Relaxed surfaces of ReN2H (P3m1)

Miller indices refer to the conventional cell with roughly a = 2.8 Å, c = 5.2 Å. A slab's termination, or an adsorbate's site, needn't be the most stable one. Unless it was free, the lattice is the bulk crystal's, which may come from another functional.

A (0001) slab (6 H, 12 N and 6 Re atoms), relaxed in r2SCAN+rVV10 with the first 10 atoms held:
24
Lattice="2.8179 0 0 0 4.8808 0 0 0 29.9672" pbc="T T F"
H 0 1.627 12.409
H 1.409 4.067 12.409
N 0 1.627 14.04
N 1.409 4.067 14.04
Re 0 0 15.26
Re 1.409 2.44 15.26
N 0 1.627 16.483
N 1.409 4.067 16.483
H 0 1.627 17.558
H 1.409 4.067 17.558
H 1.409 4.091 7.9
N 0 1.628 8.903
N 1.409 4.065 8.913
Re 0 0.03 10.114
Re 1.409 2.417 10.114
N 0 1.627 11.335
N 1.409 4.07 11.313
N 0 1.647 19.145
N 1.409 4.068 19.09
Re 1.409 2.476 20.332
Re 0 4.867 20.323
N 0 1.638 21.549
N 1.409 4.076 21.542
H 0 1.646 22.562

A (0001) slab (3 H, 6 N and 3 Re atoms), relaxed in r2SCAN+rVV10 with the first 4 atoms held:
12
Lattice="2.8179 0 0 -1.409 2.4404 0 0 0 28.3367" pbc="T T F"
N 0 1.627 12.409
Re 0 0 13.629
N 0 1.627 14.852
H 0 1.627 15.928
N 0 1.627 7.203
Re 0 0 8.377
N 0 1.627 9.614
H 0 1.627 10.667
N 0 1.627 17.643
Re 0 0 18.843
N 0 1.627 20.065
H 0 1.627 21.081
